Relaxed structures: Na2Zn3Te4

One point defect at a time was put into Na2Zn3Te4: Na vacancy (site 1 of 2); Na interstitial. The perfect cell has 36 atoms. Its lattice was held, and the atoms relaxed.

A neutral Na vacancy (site 1 of 2) in Na2Zn3Te4 (P-43m), 36-atom cell, relaxed in PBEsol (VASP):
{"group": "I-43m", "cell": {"a": 12.864}, "sites": [["Na", "6b", 0, 0, 0.5], ["Na", "8c", 0.2363, 0.2363, 0.2363], ["Te", "8c", 0.1095, 0.1095, 0.1095], ["Te", "24g", 0.1268, 0.3697, 0.3697], ["Zn", "24g", 0.0064, 0.2408, 0.7592]]}

A neutral Na interstitial in Na2Zn3Te4 (P-43m), 36-atom cell, relaxed in PBEsol (VASP) (doubtful: the cells may differ in a second way, such as a distortion that only some of them made, so their differences needn't come from the stated change):
37
Lattice="6.4322 6.4322 6.4322 -6.4322 6.4322 -6.4322 -6.4322 -6.4322 6.4322" pbc="T T T"
Na -5.163 4.893 -4.743
Te -4.916 4.846 -1.459
Te -1.435 1.515 -1.433
Na -0.225 6.433 -0.18
Zn -6.68 3.042 -0.133
Zn -9.638 0.107 0.019
Zn -3.24 6.465 -0.036
Te -4.927 1.508 1.446
Te -1.664 4.716 1.525
Na -1.539 1.269 1.689
Te 1.684 1.683 1.693
Zn -6.629 -0.011 3.067
Zn -0.011 6.235 3.067
Na -2.922 -2.922 3.285
Na -3.455 3.22 3.379
Na 3.22 9.409 3.379
Zn 0.544 0.544 3.787
Te -8.267 1.589 4.525
Te 1.589 4.597 4.525
Te -5.059 -1.627 4.642
Te -1.627 7.805 4.642
Te -1.586 1.516 4.974
Te -4.917 4.996 4.999
Zn -6.608 3.002 6.172
Zn 3.001 6.257 6.172
Zn -3.39 -0.248 6.299
Na 0 6.207 6.253
Zn 0.033 3.192 6.397
Zn -6.324 -3.205 6.451
Na -0.206 -0.207 7.1
Te 4.723 4.723 7.483
Te -2.198 -2.198 7.616
Te -4.925 1.506 7.878
Te 1.75 1.75 7.959
Te -1.717 4.768 7.958
Zn 0.765 0.765 10.222
Na -1.657 -1.657 10.539
